Relaxed structures from a DFT study of interstitial H near the interface of HfO2/SiO2 on Si0.75Ge0.25(001) strained to Si

They can include metastable forms and reference structures, such as a clean host or a free molecule. Learned potentials proposed many of the starting structures, and made any amorphous part.

A periodic cell (Ge22H5Hf33O130Si100, net moment 1 μB), relaxed in r2SCAN:
290
Lattice="10.8885 0 0 0 10.8885 0 1.0626 -0.3853 38.1647" pbc="T T T"
O 2.853 2.719 0.056
O 8.313 8.136 0.144
Si 4.007 3.865 0.213
Si 2.068 7.203 0.23
Si 9.47 9.282 0.207
Si 1.583 1.736 0.331
Si 4.111 9.477 0.29
Si 7.203 6.981 0.404
Si 7.483 1.813 0.5
Si 9.145 3.569 0.509
H 1.453 5.354 0.958
Si 0.277 8.169 1.492
Si 8.481 0.044 1.648
Ge 2.828 0.077 1.582
Si 5.657 2.805 1.621
Si 2.918 5.471 1.583
Ge 5.553 8.155 1.623
Ge 8.306 5.395 1.741
Ge 0.068 2.74 1.787
Si 9.846 6.778 2.942
Si 4.308 1.38 2.968
Si 1.517 9.537 2.993
Ge 7.005 9.573 2.976
Ge 1.574 4.109 3.115
Si 6.911 4.103 3.145
Si 4.265 6.788 3.091
Si 9.748 1.279 3.182
Ge 8.417 8.133 4.343
Si 5.619 0.018 4.382
Si 8.335 2.709 4.434
Si 2.894 8.196 4.385
Ge 2.964 2.672 4.454
Si 0.201 5.489 4.45
Si 5.613 5.467 4.508
Si 0.241 10.839 4.488
Si 6.974 1.354 5.763
Si 4.268 4.098 5.825
Si 9.723 4.086 5.793
Si 1.56 6.84 5.772
Si 7.028 6.816 5.815
Si 4.28 9.536 5.78
Si 9.733 9.502 5.786
Si 1.574 1.329 5.852
Ge 8.352 -0.009 7.148
Si 2.959 0.01 7.198
Si 0.201 2.725 7.177
Ge 5.62 2.703 7.167
Ge 2.901 5.474 7.182
Si 8.392 5.46 7.178
Ge 11.061 8.134 7.185
Si 5.656 8.184 7.17
Si 9.732 1.356 8.54
Si 4.287 1.357 8.601
Si 1.537 4.095 8.565
Ge 7.001 4.104 8.562
Si 4.317 6.81 8.558
Si 9.711 6.785 8.607
Ge 1.563 9.54 8.569
Si 7.003 9.525 8.572
Si 5.685 0.016 9.947
Si 11.033 -0.012 9.926
Si 2.943 2.781 9.915
Ge 8.359 2.685 9.968
Si 11.086 5.437 9.961
Si 5.629 5.455 9.958
Ge 2.962 8.155 9.977
Si 8.354 8.173 9.954
Si 1.549 1.383 11.147
Si 9.7 4.1 11.302
Si 1.556 6.789 11.343
Si 6.98 6.818 11.301
Si 4.368 9.55 11.303
Si 6.997 1.329 11.411
Si 4.304 4.101 11.371
Si 9.69 9.531 11.366
Ge 2.954 0.095 12.524
Ge 11.054 2.647 12.562
Si 2.971 5.518 12.719
Ge 8.329 5.463 12.707
Si 11.092 8.169 12.694
Si 8.332 -0.037 12.814
Si 5.656 2.718 12.775
Ge 5.678 8.179 12.762
Ge 1.56 4.057 13.903
Si 1.64 9.584 13.891
Si 4.284 1.318 14.092
Si 9.764 1.307 14.081
Si 9.739 6.837 14.091
Si 6.978 4.091 14.174
Si 4.231 6.899 14.198
Ge 7.029 9.511 14.365
Si 2.638 2.488 15.247
Si 10.915 5.201 15.246
Si 0.541 0.164 15.316
Si 8.706 2.959 15.333
Si 3.252 8.756 15.369
Si 5.048 10.404 15.418
Si 5.834 5.747 15.46
Si 8.248 7.821 15.638
O 1.567 1.361 15.761
O 9.812 4.091 15.814
O 7.06 6.735 15.902
H 0.796 5.813 16.35
O 3.068 3.293 16.59
O 8.167 2.185 16.67
O 11.18 10.231 16.721
H 5.286 -0.053 16.826
O 2.467 8.634 16.839
O 5.104 5.4 16.878
O 8.896 8.067 17.132
Si 1.268 9.35 17.694
Si 2.591 3.37 18.133
O 6.468 3.545 18.057
Si 7.852 2.71 18.168
O 1.064 3.961 18.24
O 10.027 5.897 18.166
Si 5.307 4.647 18.284
Si 9.782 7.486 18.37
O 11.215 8.236 18.395
O 9.221 3.456 18.663
O 2.685 1.891 18.754
O 3.821 4.214 18.806
Si 10.499 4.477 18.814
O 1.956 10.254 18.847
O 7.442 1.491 19.122
O 5.944 5.576 19.45
Si 2.061 0.747 19.691
O 8.996 7.729 19.797
O 0.56 1.272 20.05
O 6.662 10.065 20.141
Si 7.526 0.541 20.412
O 10.727 4.728 20.384
O 9.122 0.252 20.599
O 2.921 0.561 21.041
Si 6.384 5.187 20.963
Si 10.383 1.029 21.215
O 7.828 4.53 21.234
Si 9.193 7.988 21.389
Hf 5.995 8.796 21.473
O 5.281 4.154 21.591
O 6.381 6.659 21.668
O 10.364 8.952 21.742
O 7.07 1.21 21.802
O 3.247 5.753 21.819
Hf 9.712 4.46 21.989
O 4.142 8.227 22.037
O 10.024 2.414 22.059
O 9.32 6.578 22.242
O 7.854 8.569 22.217
O 2.848 3.137 22.322
Si 3.885 4.361 22.347
O 1.544 7.692 22.308
O 11.037 0.278 22.496
Si 3.008 7.181 22.526
O 5.386 10.276 22.732
Hf 3.144 1.03 22.949
O 11.288 4.813 23.302
Hf 0.688 9.231 23.282
O 2.579 9.949 23.449
Hf 7.578 6.635 23.492
Hf 6.574 0.849 23.69
O 4.9 1.959 23.738
O 1.585 1.811 23.891
O 3.836 4.596 24.005
O 6.465 5.006 23.972
Hf 10.43 1.537 24.116
O 8.856 4.862 24.109
O 8.403 1.98 24.161
O 3.342 7.204 24.201
O 5.875 7.615 24.194
Hf 1.841 3.826 24.328
Hf 4.433 9.191 24.281
O 11.458 7.825 24.817
Hf 10.427 6.03 24.889
O 8.729 7.453 24.942
O 10.629 10.598 24.889
O 6.215 10.147 25.046
Hf 5.034 5.921 25.136
O 3.711 0.338 25.207
Hf 7.499 3.605 25.166
O 10.994 3.074 25.413
O 1.376 5.478 25.623
O 6.577 1.67 25.701
Hf 4.537 2.2 25.874
O 2.712 3.009 26.054
O 5.584 4.011 26.083
Hf 2.152 7.316 26.165
O 3.71 8.772 26.184
O 6.698 6.27 26.472
O 3.756 6.023 26.661
O 8.597 9.77 26.675
O 9.786 5.995 26.764
Hf 6.813 -0.243 26.909
Hf 8.295 7.587 26.935
Hf 10.516 10.419 26.944
O 1.448 0.776 26.998
O 1.274 9.119 27.02
O 7.993 3.756 27.058
Hf 3.012 10.475 27.053
O 9.918 1.453 27.184
Hf 0.934 2.715 27.311
O 4.685 0.89 27.503
O 6.49 8.813 27.7
Hf 6.506 4.916 28.042
O 1.942 6.904 28.225
O 9.969 7.946 28.172
O 7.262 1.135 28.342
O 10.385 3.914 28.356
Hf 8.873 2.495 28.53
O 2.236 3.791 28.471
O 4.901 3.669 28.603
Hf 3.376 5.47 28.645
O 8.017 6.175 28.701
Hf 9.949 5.855 28.905
O 5.223 6.387 28.997
O 2.758 9.728 29.015
O 10.612 10.335 29.026
Hf 0.827 8.512 29.131
Hf 5.596 1.883 29.354
O 0.916 1.867 29.496
Hf 5.77 8.326 29.53
O 7.294 3.469 29.555
O 5.41 10.487 29.803
O 3.725 1.511 30.044
O 11.062 6.937 30.267
O 9.27 1.88 30.426
Hf 2.349 2.968 30.352
O 2.904 5.108 30.53
O 7.386 8.215 30.513
Hf 10.892 0.49 30.737
Hf 3.605 10.369 30.659
O 9.53 4.667 30.889
O 4.395 8.469 31.012
O 0.906 9.364 31.039
O 5.844 2.506 31.39
Hf 7.923 3.241 31.546
O 1.938 0.866 31.749
O 1.047 3.692 31.801
Si 10.568 4.505 32.108
Si 7.709 8.407 32.084
O 3.493 3.38 32.222
O 7.07 4.926 32.223
Hf 11.16 7.869 32.294
O 9.875 0.096 32.432
O 2.388 7.21 32.385
O 9.167 7.843 32.356
O 7.457 9.953 32.464
Hf 2.504 5.185 32.606
Si 4.824 2.602 32.665
O 7.797 1.705 32.783
O 11.225 5.813 32.777
O 3.209 9.841 32.82
O 6.493 7.59 32.891
O 4.254 1.118 33.036
Si 8.402 0.247 33.076
Si 2.742 0.474 33.133
O 4.721 5.943 33.084
Hf 4.058 7.954 33.07
O 9.748 3.583 33.205
Si 6.37 5.938 33.235
O 5.428 3.32 34
O 11.194 8.719 34.087
O 1.918 0.764 34.456
O 2.445 5.216 34.567
O 7.185 5.844 34.647
O 8.255 0.063 34.701
Si 9.971 3.428 34.867
O 3.404 7.657 34.919
O 11.497 2.872 35.204
O 8.775 2.506 35.408
O 9.638 4.908 35.41
O 9.262 7.462 35.397
O 3.47 2.534 35.474
Si 5.097 2.791 35.524
Si 10.757 8.136 35.521
Si 1.942 1.944 35.581
Si 8.488 6.054 35.608
Si 2.458 6.486 35.564
Si 7.794 1.238 35.709
O 6.181 1.562 35.658
O 11.834 6.985 35.885
O 5.424 3.785 36.778
O 10.801 9.208 36.773
O 1.841 1.254 37.045
O 2.947 5.964 37.019
O 7.875 5.974 37.11
O 8.115 0.78 37.216
H 10.704 3.606 37.349
H 5.895 9.728 37.322
O 4.043 8.069 37.855

A periodic cell (Ge22H5Hf33O130Si100, net moment 1 μB), relaxed in r2SCAN:
290
Lattice="10.8885 0 0 0 10.8885 0 1.0626 -0.3853 38.1647" pbc="T T T"
O 2.907 2.708 0.034
O 8.313 8.136 0.131
Si 4.062 3.854 0.213
Si 9.483 9.267 0.198
Si 1.608 1.764 0.304
Si 2 7.041 0.299
Si 4.051 9.406 0.293
Si 8.993 3.535 0.447
Si 7.191 6.996 0.399
Si 7.426 1.744 0.482
H 0.374 4.343 0.744
Si 0.243 8.124 1.497
Ge 2.791 0.061 1.558
Si 8.538 0.063 1.629
Si 5.653 2.759 1.629
Ge 0.126 2.947 1.638
Si 3.078 5.491 1.644
Ge 5.592 8.212 1.634
Ge 8.267 5.38 1.728
Si 9.814 6.759 2.945
Si 4.281 1.357 2.957
Si 1.5 9.516 2.977
Ge 7.053 9.615 2.977
Si 9.783 1.37 3.13
Si 6.897 4.087 3.142
Ge 1.639 4.199 3.087
Si 4.341 6.816 3.101
Ge 8.421 8.142 4.345
Si 0.247 -0.009 4.443
Si 5.63 0.034 4.373
Ge 2.967 2.701 4.426
Si 8.351 2.73 4.422
Si 0.214 5.504 4.443
Si 2.911 8.201 4.368
Si 5.644 5.48 4.517
Si 6.987 1.371 5.749
Si 1.583 1.35 5.827
Si 4.277 4.112 5.813
Si 9.742 4.097 5.785
Si 7.048 6.827 5.825
Si 1.57 6.86 5.762
Si 4.293 9.544 5.767
Si 9.746 9.534 5.758
Ge 8.359 0.002 7.134
Si 2.973 0.03 7.175
Si 0.21 2.73 7.168
Ge 5.635 2.721 7.157
Ge 2.905 5.484 7.171
Si 8.417 5.473 7.176
Si 5.662 8.191 7.167
Ge 11.075 8.165 7.167
Si 9.739 1.365 8.531
Si 4.3 1.372 8.586
Si 1.545 4.104 8.555
Ge 7.016 4.121 8.555
Si 4.322 6.818 8.551
Si 9.73 6.808 8.597
Si 7.012 9.536 8.562
Ge 1.579 9.562 8.555
Si 5.694 0.027 9.935
Si 11.043 0.001 9.916
Si 2.954 2.792 9.904
Si 8.364 8.185 9.945
Ge 8.368 2.695 9.96
Si 5.638 5.467 9.95
Si 11.097 5.45 9.951
Ge 2.969 8.169 9.966
Si 1.558 1.396 11.138
Si 9.708 4.113 11.292
Si 1.565 6.801 11.334
Si 6.99 6.829 11.293
Si 4.378 9.561 11.293
Si 7.004 1.339 11.402
Si 4.314 4.111 11.362
Si 9.7 9.542 11.357
Ge 2.961 0.104 12.514
Ge 11.062 2.659 12.553
Si 2.979 5.528 12.71
Ge 8.336 5.472 12.699
Si 11.099 8.176 12.687
Si 8.339 -0.028 12.805
Si 5.663 2.727 12.768
Ge 5.686 8.189 12.755
Ge 1.567 4.068 13.897
Si 1.648 9.591 13.881
Si 4.29 1.326 14.085
Si 9.771 1.316 14.071
Si 9.746 6.844 14.085
Si 6.986 4.098 14.167
Si 4.239 6.907 14.191
Ge 7.036 9.519 14.358
Si 2.642 2.495 15.24
Si 10.921 5.207 15.243
Si 0.546 0.17 15.306
Si 8.713 2.963 15.328
Si 3.258 8.763 15.36
Si 5.055 10.412 15.41
Si 5.839 5.752 15.454
Si 8.253 7.827 15.632
O 1.571 1.367 15.752
O 9.819 4.096 15.809
O 7.064 6.743 15.895
H 0.8 5.818 16.349
O 3.07 3.295 16.587
O 8.173 2.187 16.664
O 11.184 10.235 16.71
H 5.292 -0.044 16.818
O 2.47 8.638 16.829
O 5.111 5.402 16.872
O 8.899 8.068 17.128
Si 1.271 9.352 17.684
O 6.472 3.543 18.05
Si 2.593 3.371 18.13
Si 7.856 2.708 18.163
O 1.067 3.964 18.237
O 10.03 5.898 18.163
Si 5.311 4.646 18.278
Si 9.784 7.487 18.367
O 11.217 8.239 18.387
O 9.224 3.456 18.658
O 2.684 1.893 18.752
O 3.825 4.214 18.8
Si 10.501 4.478 18.811
O 1.958 10.256 18.838
O 7.446 1.49 19.12
O 5.947 5.572 19.447
Si 2.061 0.746 19.686
O 8.999 7.727 19.794
O 0.558 1.267 20.047
O 6.66 10.062 20.138
Si 7.525 0.538 20.41
O 10.726 4.724 20.383
O 9.12 0.247 20.599
O 2.92 0.557 21.036
Si 6.383 5.18 20.961
Si 10.383 1.023 21.213
O 7.826 4.522 21.233
Si 9.191 7.982 21.388
Hf 5.992 8.791 21.469
O 5.278 4.148 21.588
O 6.379 6.652 21.667
O 10.361 8.945 21.745
O 7.066 1.205 21.8
O 3.244 5.746 21.818
Hf 9.711 4.454 21.987
O 4.141 8.219 22.037
O 10.024 2.407 22.058
O 9.317 6.571 22.24
O 7.85 8.563 22.214
O 2.846 3.129 22.32
Si 3.882 4.353 22.345
O 1.542 7.685 22.306
O 11.038 0.271 22.494
Si 3.006 7.173 22.524
O 5.385 10.267 22.731
Hf 3.141 1.022 22.945
O 11.286 4.804 23.302
Hf 0.687 9.223 23.282
O 2.578 9.942 23.447
Hf 7.575 6.626 23.491
Hf 6.571 0.839 23.689
O 4.896 1.947 23.738
O 1.583 1.803 23.89
O 3.833 4.588 24.003
O 6.463 4.997 23.972
Hf 10.428 1.528 24.114
O 8.853 4.853 24.107
O 8.401 1.97 24.16
O 3.339 7.195 24.2
O 5.872 7.605 24.196
Hf 1.839 3.817 24.328
Hf 4.431 9.182 24.281
O 11.455 7.816 24.816
Hf 10.422 6.021 24.889
O 8.723 7.441 24.944
O 10.627 10.589 24.888
O 6.212 10.136 25.045
Hf 5.031 5.911 25.137
O 3.708 0.326 25.21
Hf 7.495 3.595 25.165
O 10.991 3.062 25.412
O 1.372 5.468 25.622
O 6.573 1.659 25.7
Hf 4.534 2.187 25.875
O 2.709 2.999 26.053
O 5.58 4 26.082
Hf 2.148 7.305 26.164
O 3.707 8.761 26.184
O 6.692 6.259 26.475
O 3.752 6.011 26.661
O 8.594 9.756 26.677
O 9.783 5.982 26.764
Hf 6.81 -0.258 26.91
Hf 8.29 7.573 26.938
Hf 10.513 10.407 26.943
O 1.446 0.763 27.001
O 1.271 9.107 27.022
O 7.988 3.744 27.057
Hf 3.011 10.462 27.056
O 9.915 1.44 27.184
Hf 0.93 2.702 27.31
O 4.683 0.876 27.504
O 6.484 8.802 27.707
Hf 6.501 4.902 28.042
O 1.935 6.89 28.224
O 9.964 7.931 28.175
O 7.257 1.12 28.343
O 10.381 3.9 28.355
Hf 8.868 2.481 28.529
O 2.232 3.775 28.471
O 4.896 3.655 28.603
Hf 3.369 5.456 28.645
O 8.014 6.157 28.7
Hf 9.946 5.84 28.905
O 5.214 6.373 28.999
O 2.76 9.709 29.018
O 10.609 10.321 29.026
Hf 0.824 8.498 29.131
Hf 5.589 1.868 29.354
O 0.911 1.854 29.498
Hf 5.753 8.312 29.537
O 7.29 3.457 29.553
O 5.401 10.472 29.809
O 3.719 1.496 30.044
O 11.059 6.922 30.268
O 9.266 1.866 30.424
Hf 2.344 2.955 30.353
O 2.891 5.098 30.531
O 7.37 8.181 30.512
Hf 10.888 0.476 30.736
Hf 3.599 10.351 30.668
O 9.526 4.651 30.892
O 4.39 8.457 31.035
O 0.905 9.348 31.039
O 5.839 2.497 31.386
Hf 7.916 3.232 31.544
O 1.938 0.846 31.746
O 1.041 3.673 31.807
Si 10.562 4.486 32.113
Si 7.696 8.391 32.08
O 3.488 3.368 32.22
O 7.063 4.92 32.22
Hf 11.15 7.854 32.293
O 9.867 0.081 32.427
O 2.377 7.2 32.408
O 9.157 7.833 32.354
O 7.446 9.942 32.438
Hf 2.498 5.172 32.608
Si 4.821 2.593 32.662
O 7.79 1.693 32.777
O 11.218 5.798 32.777
O 3.202 9.829 32.846
O 6.485 7.582 32.9
O 4.254 1.108 33.032
Si 8.39 0.231 33.062
Si 2.74 0.468 33.134
O 4.709 5.933 33.082
Hf 4.04 7.94 33.106
O 9.737 3.566 33.209
Si 6.358 5.928 33.233
O 5.428 3.319 33.992
O 11.188 8.703 34.086
O 1.911 0.78 34.447
O 2.431 5.18 34.569
O 8.231 0.035 34.683
O 7.163 5.832 34.65
Si 9.953 3.409 34.872
O 3.404 7.597 34.964
O 11.487 2.875 35.207
O 8.772 2.465 35.415
O 9.602 4.888 35.409
O 9.251 7.449 35.39
O 3.469 2.552 35.466
Si 5.098 2.795 35.519
Si 10.75 8.116 35.516
O 6.163 1.551 35.64
Si 1.942 1.958 35.57
Si 8.467 6.047 35.607
Si 2.434 6.43 35.593
Si 7.77 1.205 35.696
O 11.813 6.953 35.879
O 5.453 3.786 36.771
O 10.811 9.193 36.764
O 1.862 1.251 37.026
O 2.86 5.859 37.056
O 7.854 5.983 37.11
O 8.055 0.711 37.2
H 5.753 9.599 37.246
H 10.542 3.57 37.289
O 4.022 7.898 37.994

A periodic cell (Ge22H5Hf33O130Si100, charge +1), relaxed in r2SCAN:
290
Lattice="10.8885 0 0 0 10.8885 0 1.0626 -0.3853 38.1647" pbc="T T T"
O 2.831 2.772 0.073
Si 1.787 7.348 0.123
O 8.285 8.165 0.116
Si 4.051 3.843 0.182
Si 9.397 9.35 0.168
Si 1.587 1.747 0.314
Si 4.116 9.45 0.313
Si 7.203 6.986 0.381
Si 7.486 1.838 0.474
Si 9.149 3.587 0.479
H 2.145 6.35 1.306
Si 0.151 8.276 1.524
Ge 2.839 0.091 1.558
Si 8.467 0.09 1.641
Si 5.671 2.801 1.615
Ge 5.6 8.179 1.632
Ge 8.308 5.405 1.72
Ge 0.061 2.738 1.758
Si 3.188 5.329 1.829
Si 4.313 1.386 2.958
Si 9.817 6.784 2.957
Si 1.541 9.554 2.985
Ge 7.024 9.608 2.986
Ge 1.545 4.121 3.08
Si 6.929 4.109 3.136
Si 9.761 1.291 3.18
Si 4.373 6.834 3.157
Si 5.624 0.039 4.388
Ge 2.96 2.694 4.425
Si 8.348 2.717 4.433
Si 0.212 5.511 4.448
Si 2.904 8.201 4.39
Ge 8.421 8.16 4.359
Si 0.257 -0.038 4.484
Si 5.675 5.47 4.543
Si 1.585 1.349 5.844
Si 6.982 1.372 5.766
Si 4.271 4.111 5.814
Si 9.733 4.099 5.789
Si 7.059 6.837 5.845
Si 1.569 6.853 5.777
Si 9.749 9.521 5.791
Si 4.288 9.553 5.783
Ge 8.36 0.006 7.149
Si 2.968 0.029 7.196
Si 0.209 2.737 7.175
Ge 5.622 2.717 7.167
Ge 2.911 5.484 7.183
Si 8.416 5.471 7.191
Ge 11.071 8.149 7.19
Si 5.662 8.198 7.178
Si 9.739 1.371 8.542
Si 4.297 1.37 8.603
Si 1.546 4.105 8.565
Ge 7.007 4.119 8.562
Si 4.324 6.821 8.562
Si 9.728 6.798 8.617
Si 7.013 9.539 8.575
Ge 1.574 9.557 8.569
Si 5.694 0.028 9.948
Si 11.039 0.001 9.926
Si 2.951 2.792 9.915
Ge 8.363 2.697 9.969
Si 11.098 5.445 9.966
Si 5.636 5.467 9.961
Ge 2.968 8.168 9.978
Si 8.362 8.183 9.957
Si 1.556 1.394 11.147
Si 9.705 4.111 11.303
Si 1.564 6.8 11.344
Si 6.988 6.828 11.304
Si 4.378 9.56 11.304
Si 7.003 1.34 11.413
Si 4.311 4.111 11.372
Si 9.696 9.541 11.367
Ge 2.961 0.104 12.522
Ge 11.058 2.654 12.561
Si 2.977 5.527 12.719
Ge 8.335 5.471 12.71
Si 11.097 8.175 12.694
Si 8.336 -0.029 12.814
Si 5.661 2.727 12.777
Ge 5.684 8.188 12.765
Ge 1.563 4.066 13.9
Si 1.646 9.591 13.886
Si 4.288 1.325 14.092
Si 9.768 1.313 14.079
Si 9.745 6.844 14.093
Si 6.983 4.097 14.175
Si 4.236 6.906 14.198
Ge 7.034 9.519 14.367
Si 2.639 2.495 15.246
Si 10.92 5.207 15.249
Si 0.543 0.166 15.313
Si 8.71 2.961 15.335
Si 3.254 8.761 15.368
Si 5.052 10.411 15.418
Si 5.835 5.751 15.462
Si 8.252 7.826 15.64
O 1.568 1.365 15.75
O 9.817 4.094 15.806
O 7.061 6.742 15.891
H 0.805 5.817 16.351
O 3.065 3.301 16.585
O 8.171 2.181 16.664
O 11.181 10.229 16.711
H 5.293 -0.043 16.824
O 2.464 8.632 16.829
O 5.104 5.405 16.875
O 8.897 8.068 17.131
Si 1.267 9.347 17.69
O 6.468 3.544 18.036
Si 2.589 3.37 18.132
Si 7.85 2.706 18.164
O 1.062 3.961 18.234
O 10.026 5.894 18.155
Si 5.307 4.643 18.28
Si 9.781 7.482 18.371
O 11.213 8.234 18.389
O 2.683 1.888 18.742
O 9.219 3.454 18.654
O 3.821 4.211 18.801
Si 10.496 4.475 18.811
O 1.957 10.253 18.837
O 7.434 1.491 19.119
O 5.947 5.567 19.446
Si 2.061 0.745 19.683
O 8.994 7.718 19.795
O 0.559 1.268 20.041
O 6.66 10.058 20.132
Si 7.523 0.534 20.405
O 10.722 4.726 20.38
O 9.12 0.247 20.585
O 2.921 0.556 21.031
Si 6.379 5.176 20.961
Si 10.381 1.021 21.205
O 7.824 4.52 21.232
Si 9.187 7.978 21.388
Hf 5.991 8.788 21.463
O 5.276 4.142 21.587
O 6.374 6.648 21.667
O 10.357 8.944 21.739
O 7.069 1.199 21.797
O 3.244 5.742 21.816
Hf 9.707 4.451 21.985
O 4.141 8.216 22.045
O 10.021 2.404 22.051
O 9.315 6.568 22.242
O 7.846 8.559 22.212
O 2.841 3.127 22.317
Si 3.88 4.349 22.342
O 1.54 7.683 22.302
O 11.037 0.269 22.486
Si 3.003 7.168 22.523
O 5.384 10.263 22.726
Hf 3.137 1.019 22.94
O 11.283 4.803 23.299
Hf 0.685 9.221 23.275
O 2.575 9.941 23.443
Hf 7.569 6.621 23.488
Hf 6.569 0.836 23.683
O 4.893 1.944 23.733
O 1.58 1.801 23.888
O 3.832 4.581 24.002
O 6.459 4.991 23.974
Hf 10.424 1.527 24.104
O 8.849 4.849 24.105
O 8.398 1.969 24.158
O 3.333 7.188 24.2
O 5.869 7.598 24.198
Hf 1.836 3.815 24.322
Hf 4.429 9.175 24.273
O 11.451 7.814 24.811
Hf 10.42 6.019 24.882
O 8.719 7.439 24.94
O 10.625 10.589 24.883
O 6.208 10.132 25.04
Hf 5.027 5.907 25.135
O 3.704 0.326 25.208
Hf 7.494 3.591 25.163
O 10.986 3.061 25.407
O 1.367 5.465 25.62
O 6.569 1.656 25.697
Hf 4.53 2.188 25.864
O 2.704 2.999 26.052
O 5.577 3.997 26.089
Hf 2.143 7.304 26.156
O 3.703 8.759 26.178
O 6.687 6.258 26.477
O 3.747 6.009 26.662
O 8.593 9.754 26.671
O 9.776 5.978 26.759
Hf 6.811 -0.259 26.9
Hf 8.286 7.571 26.929
Hf 10.511 10.408 26.932
O 1.442 0.764 27.003
O 1.267 9.106 27.017
Hf 3.009 10.463 27.045
O 7.984 3.741 27.059
O 9.912 1.44 27.181
Hf 0.925 2.703 27.297
O 4.675 0.883 27.504
O 6.484 8.801 27.703
Hf 6.495 4.901 28.04
O 1.925 6.886 28.221
O 9.961 7.927 28.17
O 7.252 1.115 28.341
O 10.376 3.897 28.355
Hf 8.863 2.479 28.521
O 2.224 3.777 28.472
O 4.887 3.658 28.612
Hf 3.365 5.458 28.637
O 8.01 6.154 28.702
Hf 9.942 5.84 28.892
O 5.209 6.376 29
O 2.756 9.7 29.01
O 10.605 10.318 29.023
Hf 0.82 8.498 29.119
Hf 5.582 1.865 29.341
O 0.908 1.85 29.505
Hf 5.758 8.313 29.528
O 7.282 3.449 29.552
O 5.391 10.462 29.805
O 3.715 1.488 30.051
Hf 2.343 2.95 30.342
O 11.049 6.926 30.269
O 9.258 1.861 30.425
O 2.886 5.104 30.533
O 7.373 8.201 30.516
Hf 10.881 0.473 30.729
Hf 3.587 10.344 30.657
O 9.521 4.645 30.892
O 4.389 8.448 31.035
O 0.912 9.346 31.034
O 5.841 2.477 31.386
Hf 7.914 3.221 31.532
O 1.934 0.839 31.755
O 1.045 3.672 31.804
Si 10.564 4.485 32.104
Si 7.695 8.394 32.084
O 3.49 3.366 32.217
O 7.059 4.907 32.219
Hf 11.144 7.849 32.268
O 9.866 0.074 32.43
O 2.378 7.196 32.411
O 9.153 7.831 32.364
O 7.442 9.938 32.474
Hf 2.498 5.167 32.588
Si 4.819 2.583 32.653
O 7.795 1.697 32.794
O 11.22 5.796 32.773
O 3.208 9.822 32.849
O 6.481 7.573 32.896
Si 8.394 0.233 33.071
Si 2.738 0.457 33.136
O 4.247 1.109 33.056
O 4.708 5.923 33.093
Hf 4.051 7.937 33.076
O 9.75 3.568 33.212
Si 6.359 5.92 33.226
O 5.426 3.309 33.988
O 11.192 8.705 34.074
O 1.914 0.758 34.46
O 2.412 5.17 34.577
O 7.176 5.824 34.644
O 8.251 0.053 34.703
Si 9.967 3.421 34.863
O 3.41 7.601 34.962
O 11.491 2.866 35.218
O 8.774 2.503 35.424
O 9.636 4.902 35.416
O 9.251 7.456 35.397
O 3.469 2.534 35.487
Si 5.095 2.787 35.503
Si 2.423 6.444 35.547
Si 10.741 8.141 35.499
Si 1.939 1.942 35.57
Si 8.48 6.044 35.593
Si 7.791 1.233 35.699
O 6.177 1.563 35.672
O 11.825 7.002 35.91
O 10.778 9.234 36.745
O 5.424 3.796 36.761
O 1.848 1.249 37.04
O 2.843 5.921 37.067
O 7.864 5.969 37.102
O 8.106 0.772 37.214
H 10.725 3.639 37.333
H 5.834 9.625 37.269
O 4.056 7.96 37.984
